Relaxed surfaces of Fe5Ni7 (P4/mmm)

Miller indices refer to the conventional cell with roughly a = 3.5 Å, c = 10.7 Å. A slab's termination, or an adsorbate's site, needn't be the most stable one. Unless it was free, the lattice is the bulk crystal's, which may come from another functional.

A (113) slab with C added as an adsorbate (1 C, 20 Fe and 28 Ni atoms, net moment 78.2 μB), relaxed in r2SCAN with the first 24 atoms held:
49
Lattice="4.9997 0 0 2.4998 12.997 0 0 0 20.3057" pbc="T T F"
Fe 2.5 2.929 5.824
Fe 5 7.271 5.838
Ni 1.232 0.734 5.903
Ni 3.768 0.734 5.903
Fe 5 2.942 5.852
Ni 1.252 5.086 5.862
Ni 3.748 5.086 5.862
Fe 2.5 7.268 5.867
Ni 3.73 9.431 5.898
Ni 6.27 9.431 5.898
Ni 2.5 11.565 5.895
Fe 5 11.595 5.885
Fe 2.5 1.42 7.893
Fe 5 1.424 7.925
Ni 1.254 3.584 7.856
Ni 3.746 3.584 7.856
Fe 2.5 5.763 7.877
Fe 5 5.767 7.865
Ni 3.752 7.96 7.886
Ni 6.248 7.96 7.886
Fe 2.5 10.107 7.877
Ni 5 10.105 7.875
Ni 3.752 12.238 7.884
Ni 6.247 12.238 7.884
Ni 3.811 2.211 9.934
Fe 2.51 4.373 9.907
Fe 5.012 4.369 9.877
Ni 3.728 6.543 9.911
Ni 6.231 6.545 9.91
Ni 2.463 8.662 9.909
Fe 4.966 8.675 9.928
Ni 3.691 10.807 9.91
Ni 6.234 10.799 9.916
Fe 0.097 0.014 9.965
Ni 1.315 2.173 9.99
Fe 5.102 12.982 9.978
Ni 1.28 5.116 11.907
Ni 3.807 5.102 11.904
Fe 2.472 7.164 11.924
Ni 4.98 7.215 11.908
Ni 3.642 9.246 11.9
Ni 6.178 9.303 11.906
Fe 4.742 11.234 11.936
Ni 4.059 0.984 11.984
Fe 2.649 2.983 11.961
Fe 5.178 3.02 11.959
Fe 2.241 11.585 12.001
Ni 1.514 0.711 12.056
C 5.543 12.686 12.592

A (113) slab with C added as an adsorbate (1 C, 20 Fe and 28 Ni atoms, net moment 77.7 μB), relaxed in r2SCAN with the first 24 atoms held:
49
Lattice="4.9997 0 0 2.4998 12.997 0 0 0 20.3057" pbc="T T F"
Fe 2.5 2.929 5.824
Fe 5 7.271 5.838
Ni 1.232 0.734 5.903
Ni 3.768 0.734 5.903
Fe 5 2.942 5.852
Ni 1.252 5.086 5.862
Ni 3.748 5.086 5.862
Fe 2.5 7.268 5.867
Ni 3.73 9.431 5.898
Ni 6.27 9.431 5.898
Ni 2.5 11.565 5.895
Fe 5 11.595 5.885
Fe 2.5 1.42 7.893
Fe 5 1.424 7.925
Ni 1.254 3.584 7.856
Ni 3.746 3.584 7.856
Fe 2.5 5.763 7.877
Fe 5 5.767 7.865
Ni 3.752 7.96 7.886
Ni 6.248 7.96 7.886
Fe 2.5 10.107 7.877
Ni 5 10.105 7.875
Ni 3.752 12.238 7.884
Ni 6.247 12.238 7.884
Fe 2.498 0.011 9.94
Fe 4.995 0.014 9.946
Ni 3.744 2.188 9.947
Fe 2.5 4.36 9.91
Fe 4.999 4.356 9.877
Ni 3.746 6.539 9.913
Ni 6.253 6.535 9.915
Ni 2.499 8.671 9.924
Fe 4.997 8.67 9.925
Ni 3.742 10.829 9.93
Ni 6.248 10.82 9.92
Ni 1.252 2.187 9.952
Fe 4.991 2.878 11.938
Ni 1.234 5.052 11.9
Ni 3.768 5.058 11.897
Fe 2.504 7.167 11.915
Ni 5.008 7.195 11.9
Ni 3.765 9.304 11.898
Ni 6.235 9.316 11.902
Ni 3.743 0.716 11.959
Ni 1.247 0.757 12.017
Fe 2.503 2.894 11.966
Fe 5.015 11.433 11.99
Fe 2.49 11.454 12.004
C 3.778 12.277 13.009

A (113) slab with C added as an adsorbate (1 C, 20 Fe and 28 Ni atoms, net moment 77.7 μB), relaxed in r2SCAN with the first 24 atoms held:
49
Lattice="4.9997 0 0 2.4998 12.997 0 0 0 20.3057" pbc="T T F"
Fe 2.5 2.929 5.824
Fe 5 7.271 5.838
Ni 1.232 0.734 5.903
Ni 3.768 0.734 5.903
Fe 5 2.942 5.852
Ni 1.252 5.086 5.862
Ni 3.748 5.086 5.862
Fe 2.5 7.268 5.867
Ni 3.73 9.431 5.898
Ni 6.27 9.431 5.898
Ni 2.5 11.565 5.895
Fe 5 11.595 5.885
Fe 2.5 1.42 7.893
Fe 5 1.424 7.925
Ni 1.254 3.584 7.856
Ni 3.746 3.584 7.856
Fe 2.5 5.763 7.877
Fe 5 5.767 7.865
Ni 3.752 7.96 7.886
Ni 6.248 7.96 7.886
Fe 2.5 10.107 7.877
Ni 5 10.105 7.875
Ni 3.752 12.238 7.884
Ni 6.247 12.238 7.884
Fe 2.498 0.021 9.933
Fe 4.998 0.017 9.946
Ni 1.254 2.203 9.945
Ni 3.743 2.203 9.945
Fe 2.499 4.37 9.907
Fe 4.998 4.351 9.872
Ni 3.75 6.544 9.924
Ni 6.247 6.543 9.923
Ni 2.498 8.673 9.905
Fe 4.998 8.671 9.934
Ni 3.746 10.813 9.929
Ni 6.25 10.813 9.928
Ni 1.254 0.735 11.943
Ni 3.742 0.735 11.942
Ni 1.222 5.013 11.9
Ni 3.776 5.013 11.901
Fe 2.5 7.054 11.941
Ni 4.999 7.187 11.904
Fe 4.997 11.588 11.939
Fe 4.999 2.83 11.955
Fe 2.498 2.862 11.98
Ni 3.777 9.415 11.97
Ni 6.218 9.417 11.968
Fe 2.499 11.601 11.964
C 2.495 8.609 12.882

A (113) slab with O added as an adsorbate (20 Fe, 28 Ni and 1 O atoms, net moment 79.3 μB), relaxed in r2SCAN with the first 24 atoms held:
49
Lattice="4.9997 0 0 2.4998 12.997 0 0 0 20.3057" pbc="T T F"
Fe 2.5 2.929 5.824
Fe 5 7.271 5.838
Ni 1.232 0.734 5.903
Ni 3.768 0.734 5.903
Fe 5 2.942 5.852
Ni 1.252 5.086 5.862
Ni 3.748 5.086 5.862
Fe 2.5 7.268 5.867
Ni 3.73 9.431 5.898
Ni 6.27 9.431 5.898
Ni 2.5 11.565 5.895
Fe 5 11.595 5.885
Fe 2.5 1.42 7.893
Fe 5 1.424 7.925
Ni 1.254 3.584 7.856
Ni 3.746 3.584 7.856
Fe 2.5 5.763 7.877
Fe 5 5.767 7.865
Ni 3.752 7.96 7.886
Ni 6.248 7.96 7.886
Fe 2.5 10.107 7.877
Ni 5 10.105 7.875
Ni 3.752 12.238 7.884
Ni 6.247 12.238 7.884
Fe 2.5 0.008 9.916
Fe 4.998 0.004 9.928
Fe 5.007 4.346 9.891
Fe 2.495 4.35 9.912
Ni 1.254 6.519 9.926
Ni 3.749 6.533 9.911
Ni 2.497 8.669 9.924
Fe 4.998 8.665 9.922
Ni 3.745 10.816 9.919
Ni 6.249 10.808 9.912
Ni 1.253 2.198 9.973
Ni 3.747 2.195 9.978
Ni 1.251 0.62 11.92
Ni 3.748 0.644 11.931
Ni 3.762 5.073 11.861
Fe 2.497 7.208 11.906
Ni 4.986 7.221 11.899
Ni 3.77 9.342 11.902
Ni 6.228 9.338 11.9
Fe 5.004 11.481 11.933
Fe 2.521 2.794 12.039
Fe 4.969 2.784 12.04
Ni 1.25 5.099 11.975
Fe 2.494 11.477 11.97
O 1.242 3.6 13.116

A (113) slab (20 Fe and 28 Ni atoms, net moment 78.9 μB), relaxed in r2SCAN with the first 24 atoms held:
48
Lattice="4.9997 0 0 2.4998 12.997 0 0 0 20.3057" pbc="T T F"
Fe 2.5 2.929 5.824
Fe 5 7.271 5.838
Ni 1.232 0.734 5.903
Ni 3.768 0.734 5.903
Fe 5 2.942 5.852
Ni 1.252 5.086 5.862
Ni 3.748 5.086 5.862
Fe 2.5 7.268 5.867
Ni 3.73 9.431 5.898
Ni 6.27 9.431 5.898
Ni 2.5 11.565 5.895
Fe 5 11.595 5.885
Fe 2.5 1.42 7.893
Fe 5 1.424 7.925
Ni 1.254 3.584 7.856
Ni 3.746 3.584 7.856
Fe 2.5 5.763 7.877
Fe 5 5.767 7.865
Ni 3.752 7.96 7.886
Ni 6.248 7.96 7.886
Fe 2.5 10.107 7.877
Ni 5 10.105 7.875
Ni 3.752 12.238 7.884
Ni 6.247 12.238 7.884
Fe 2.498 0.014 9.929
Fe 4.998 0.011 9.941
Fe 2.498 4.36 9.913
Fe 4.998 4.354 9.88
Ni 3.746 6.538 9.922
Ni 6.251 6.537 9.921
Ni 2.498 8.669 9.93
Fe 4.999 8.667 9.928
Ni 3.746 10.814 9.92
Ni 6.25 10.813 9.919
Ni 1.252 2.196 9.952
Ni 3.744 2.196 9.951
Ni 1.25 0.685 11.942
Ni 3.746 0.687 11.943
Ni 1.23 5.038 11.901
Ni 3.766 5.036 11.902
Fe 2.499 7.174 11.922
Ni 4.998 7.204 11.911
Ni 3.768 9.339 11.907
Ni 6.229 9.339 11.906
Fe 4.998 11.502 11.936
Fe 2.496 2.842 11.984
Fe 4.997 2.828 11.958
Fe 2.498 11.499 11.967
